Relaxed crystal structures

Mg6GaO8 (Fm-3m), relaxed in r2SCAN:
{"group": "Fm-3m", "cell": {"a": 8.385}, "sites": [["Mg", "24d", 0, 0.25, 0.25], ["Ga", "4a", 0, 0, 0], ["O", "8c", 0.25, 0.25, 0.25], ["O", "24e", 0.2348, 0, 0]]}

MgGaF3 (Pm-3m), relaxed in r2SCAN:
{"group": "Pm-3m", "cell": {"a": 3.981}, "sites": [["Ga", "1a", 0, 0, 0], ["Mg", "1b", 0.5, 0.5, 0.5], ["F", "3c", 0, 0.5, 0.5]]}

MgGaF3 (R3m), relaxed in r2SCAN:
{"group": "R3m", "cell": {"a": 5.666, "c": 6.912}, "sites": [["Ga", "3a", 0, 0, 0.05], ["Mg", "3a", 0, 0, 0.5032], ["F", "9b", 0.4932, 0.5068, -0.0168]]}

K3BaMg8Ga3F24 (Pm-3m), relaxed in r2SCAN:
{"group": "Pm-3m", "cell": {"a": 7.964}, "sites": [["Ba", "1a", 0, 0, 0], ["Ga", "3d", 0.5, 0, 0], ["K", "3c", 0, 0.5, 0.5], ["Mg", "8g", 0.2551, 0.2551, 0.2551], ["F", "12i", 0, 0.2455, 0.2455], ["F", "12j", 0.5, 0.2433, 0.2433]]}

K8BaMg16Ga6F48 (Fm-3m), relaxed in r2SCAN:
{"group": "Fm-3m", "cell": {"a": 15.915}, "sites": [["Ba", "4a", 0, 0, 0], ["Ga", "24e", 0.2657, 0, 0], ["K", "24d", 0, 0.25, 0.25], ["K", "8c", 0.25, 0.25, 0.25], ["Mg", "32f", 0.1258, 0.1258, 0.1258], ["Mg", "32f", 0.3754, 0.3754, 0.3754], ["F", "48h", 0, 0.1234, 0.1234], ["F", "48i", 0.5, 0.1272, 0.1272], ["F", "96k", 0.1257, 0.1257, 0.2501]]}

MgGaF3 (P4mm), relaxed in r2SCAN:
{"group": "P4mm", "cell": {"a": 3.988, "c": 3.986}, "sites": [["Ga", "1a", 0, 0, 0.087], ["Mg", "1b", 0.5, 0.5, 0.5364], ["F", "1b", 0.5, 0.5, 0.0303], ["F", "2c", 0.5, 0, 0.5111]]}

K2Ba2Mg7Ga4F24 (Fd-3m), relaxed in r2SCAN:
{"group": "Fd-3m", "origin": 2, "cell": {"a": 16.131}, "sites": [["K", "16c", 0, 0, 0], ["Ba", "16d", 0.5, 0.5, 0.5], ["Ga", "32e", 0.2217, 0.2217, 0.2217], ["Mg", "8b", 0.375, 0.375, 0.375], ["Mg", "48f", 0.3791, 0.125, 0.125], ["F", "48f", 0.2574, 0.125, 0.125], ["F", "48f", 0.5016, 0.125, 0.125], ["F", "96h", 0, 0.1283, 0.8717]]}

Rb2Ba2Mg7Ga4F24 (Fd-3m), relaxed in r2SCAN:
{"group": "Fd-3m", "origin": 2, "cell": {"a": 16.197}, "sites": [["Rb", "16c", 0, 0, 0], ["Ba", "16d", 0.5, 0.5, 0.5], ["Ga", "32e", 0.2219, 0.2219, 0.2219], ["Mg", "8b", 0.375, 0.375, 0.375], ["Mg", "48f", 0.3801, 0.125, 0.125], ["F", "48f", 0.2589, 0.125, 0.125], ["F", "48f", 0.502, 0.125, 0.125], ["F", "96h", 0, 0.1294, 0.8706]]}

Cs2Ba2Mg7Ga4F24 (Fd-3m), relaxed in r2SCAN:
{"group": "Fd-3m", "origin": 2, "cell": {"a": 16.371}, "sites": [["Cs", "16c", 0, 0, 0], ["Ba", "16d", 0.5, 0.5, 0.5], ["Ga", "32e", 0.2221, 0.2221, 0.2221], ["Mg", "8b", 0.375, 0.375, 0.375], ["Mg", "48f", 0.382, 0.125, 0.125], ["F", "48f", 0.2619, 0.125, 0.125], ["F", "48f", 0.5027, 0.125, 0.125], ["F", "96h", 0, 0.1314, 0.8686]]}

Rb2Ba2Mg7Ga4F24 (P-3m1), relaxed in r2SCAN:
{"group": "P-3m1", "cell": {"a": 5.691, "c": 18.404}, "sites": [["Mg", "1a", 0, 0, 0], ["Mg", "2d", "1/3", "2/3", 0.13], ["Mg", "2d", "2/3", "1/3", 0.2499], ["Mg", "2c", 0, 0, 0.3735], ["Rb", "2d", "2/3", "1/3", 0.0623], ["Ga", "2c", 0, 0, 0.1829], ["Ga", "2d", "1/3", "2/3", 0.3319], ["Ba", "2d", "2/3", "1/3", 0.4445], ["F", "6i", 0.1648, 0.8352, 0.0648], ["F", "6i", 0.5017, 0.4983, 0.1882], ["F", "6i", 0.8273, 0.1727, 0.3176], ["F", "6i", 0.1676, 0.8324, 0.4337]]}
